Relaxed structures: P63/mmc Ti(0001) on Fm-3m SrTe(100)

15 cells of Ti(0001) on 5 of SrTe(100), with [25-70] along [01-3]; the film is strained by +1.9% and −1.9% in the plane and −0.1% along its normal. The learned potential PET-MAD placed the film on the substrate, for up to three pairs of terminations. DFT then relaxed up to 6 Å on each side of the interface, with the rest of the substrate held and the rest of the film rigid, and the same atoms of each slab alone.

The interface (Sr30Te30Ti75), relaxed in r2SCAN+rVV10:
135
Lattice="4.723 9.446 0 -9.446 4.723 0 0 0 43.2" pbc="T T F"
Te -9.442 4.727 7.276
Te -4.719 4.727 7.276
Te 0.004 4.727 7.276
Te -4.719 9.45 7.276
Te 0.004 9.45 7.276
Sr -2.355 2.364 7.402
Sr -7.078 7.087 7.402
Sr -2.355 7.087 7.402
Sr 2.368 7.087 7.402
Sr -2.355 11.81 7.402
Sr -9.439 4.728 10.618
Sr -4.716 4.728 10.618
Sr 0.007 4.728 10.618
Sr -4.716 9.45 10.618
Sr 0.007 9.45 10.618
Te -2.358 2.365 10.661
Te -7.081 7.089 10.661
Te -2.358 7.089 10.661
Te 2.365 7.089 10.661
Te -2.358 11.812 10.661
Te 0 0 13.968
Sr -2.361 2.361 13.968
Te -4.723 4.723 13.968
Te 0 4.723 13.968
Sr -7.085 7.085 13.968
Sr -2.361 7.085 13.968
Sr 2.361 7.085 13.968
Te -4.723 9.446 13.968
Te 0 9.446 13.968
Sr -2.362 11.808 13.968
Sr 0 0 17.308
Te -2.361 2.361 17.308
Sr -4.723 4.723 17.308
Sr 0 4.723 17.308
Te -7.085 7.085 17.308
Te -2.361 7.085 17.308
Te 2.361 7.085 17.308
Sr -4.723 9.446 17.308
Sr 0 9.446 17.308
Te -2.362 11.808 17.308
Te -4.729 4.717 20.597
Te -0.006 4.732 20.613
Sr -2.379 7.105 20.621
Te 0.019 9.441 20.642
Te -4.742 9.485 20.613
Te -4.699 14.156 20.585
Sr -2.336 2.336 20.675
Sr -7.093 7.122 20.679
Sr 2.349 7.09 20.68
Sr -2.33 11.792 20.666
Sr -9.23 4.615 23.796
Sr -4.674 4.73 23.844
Sr -0.243 4.855 23.877
Te -2.482 7.127 23.895
Sr -4.67 9.493 23.886
Sr -0.037 9.451 23.949
Te -2.128 2.079 24.157
Te -7.244 7.343 24.214
Te -2.249 11.847 24.164
Te 2.356 7.084 24.345
Ti -0.019 2.275 26.579
Ti 1.86 4.501 26.635
Ti 2.822 9.463 26.579
Ti -2.928 2.933 26.746
Ti -1.952 7.878 26.654
Ti -5.641 3.525 26.829
Ti -6.639 6.222 26.756
Ti 0.829 7.303 26.832
Ti -2.831 10.596 26.786
Ti -5.628 11.364 26.834
Ti -3.838 5.621 26.899
Ti -0.878 5.035 27.049
Ti -4.766 8.577 27.036
Ti -3.772 13.475 26.985
Ti -0.066 9.995 27.095
Ti -7.86 7.535 28.872
Ti 2.582 7.927 28.924
Ti -0.265 0.612 28.966
Ti -1.204 3.291 29.016
Ti -2.2 6.285 29.02
Ti 1.696 10.623 28.991
Ti -1.271 11.347 29.046
Ti -3.99 3.961 29.087
Ti -6.834 4.667 29.072
Ti 0.795 5.609 29.07
Ti -5.043 6.834 29.053
Ti -0.308 8.299 29.115
Ti -3.003 9.043 29.068
Ti -5.989 9.715 29.076
Ti -4.029 11.792 29.065
Ti -0.029 2.205 31.36
Ti -2.863 2.835 31.36
Ti -5.697 3.464 31.36
Ti 1.86 4.409 31.36
Ti -0.974 5.039 31.36
Ti -3.808 5.668 31.36
Ti -6.641 6.298 31.36
Ti 0.915 7.243 31.36
Ti -1.918 7.872 31.36
Ti -4.752 8.502 31.36
Ti 2.805 9.447 31.36
Ti -0.029 10.077 31.36
Ti -2.863 10.706 31.36
Ti -5.697 11.336 31.36
Ti -3.808 13.54 31.36
Ti -0.273 0.548 33.715
Ti -1.218 3.382 33.715
Ti -4.051 4.012 33.715
Ti -6.885 4.642 33.715
Ti 0.672 5.586 33.715
Ti -2.162 6.216 33.715
Ti -4.996 6.846 33.715
Ti -7.83 7.476 33.715
Ti 2.561 7.79 33.715
Ti -0.273 8.42 33.715
Ti -3.107 9.05 33.715
Ti -5.941 9.68 33.715
Ti 1.616 10.624 33.715
Ti -1.218 11.254 33.715
Ti -4.051 11.884 33.715
Ti -0.02 2.211 35.885
Ti -2.854 2.841 35.885
Ti -5.688 3.47 35.885
Ti 1.869 4.415 35.885
Ti -0.965 5.045 35.885
Ti -3.799 5.674 35.885
Ti -6.633 6.304 35.885
Ti 0.924 7.249 35.885
Ti -1.91 7.878 35.885
Ti -4.743 8.508 35.885
Ti 2.813 9.453 35.885
Ti -0.02 10.083 35.885
Ti -2.854 10.712 35.885
Ti -5.688 11.342 35.885
Ti -3.799 13.546 35.885

The strained slab of P63/mmc Ti(0001) alone (Ti75), relaxed in r2SCAN+rVV10:
75
Lattice="4.723 9.446 0 -9.446 4.723 0 0 0 22.4" pbc="T T F"
Ti 0.014 2.224 6.706
Ti -2.818 2.854 6.702
Ti -5.653 3.484 6.703
Ti 1.903 4.428 6.702
Ti -0.93 5.058 6.703
Ti -3.764 5.688 6.704
Ti -6.597 6.318 6.702
Ti 0.96 7.261 6.704
Ti -1.875 7.893 6.702
Ti -4.708 8.52 6.705
Ti 2.848 9.465 6.703
Ti 0.015 10.097 6.704
Ti -2.819 10.725 6.703
Ti -5.653 11.356 6.703
Ti -3.764 13.559 6.703
Ti -0.233 0.565 8.847
Ti -1.178 3.402 8.847
Ti -4.01 4.029 8.846
Ti -6.845 4.661 8.846
Ti 0.712 5.604 8.847
Ti -2.121 6.235 8.846
Ti -4.956 6.862 8.848
Ti -7.788 7.493 8.846
Ti 2.601 7.809 8.847
Ti -0.232 8.438 8.846
Ti -3.066 9.068 8.847
Ti -5.901 9.699 8.846
Ti 1.658 10.643 8.846
Ti -1.178 11.273 8.847
Ti -4.011 11.901 8.846
Ti 0.007 2.218 11.201
Ti -2.826 2.848 11.201
Ti -5.66 3.478 11.201
Ti 1.897 4.423 11.201
Ti -0.937 5.052 11.201
Ti -3.771 5.682 11.201
Ti -6.605 6.312 11.201
Ti 0.952 7.256 11.201
Ti -1.882 7.886 11.201
Ti -4.716 8.516 11.201
Ti 2.841 9.46 11.201
Ti 0.007 10.09 11.201
Ti -2.826 10.72 11.201
Ti -5.66 11.35 11.201
Ti -3.771 13.554 11.201
Ti -0.236 0.562 13.557
Ti -1.181 3.396 13.557
Ti -4.015 4.025 13.557
Ti -6.849 4.655 13.557
Ti 0.708 5.6 13.557
Ti -2.126 6.229 13.557
Ti -4.96 6.859 13.557
Ti -7.793 7.489 13.557
Ti 2.597 7.804 13.557
Ti -0.237 8.434 13.557
Ti -3.07 9.063 13.557
Ti -5.904 9.693 13.557
Ti 1.653 10.638 13.557
Ti -1.181 11.267 13.557
Ti -4.015 11.897 13.557
Ti 0.016 2.224 15.726
Ti -2.818 2.854 15.726
Ti -5.651 3.484 15.726
Ti 1.905 4.428 15.726
Ti -0.928 5.058 15.726
Ti -3.762 5.688 15.726
Ti -6.596 6.318 15.726
Ti 0.961 7.262 15.726
Ti -1.873 7.892 15.726
Ti -4.707 8.522 15.726
Ti 2.85 9.466 15.726
Ti 0.016 10.096 15.726
Ti -2.818 10.726 15.726
Ti -5.651 11.355 15.726
Ti -3.762 13.559 15.726
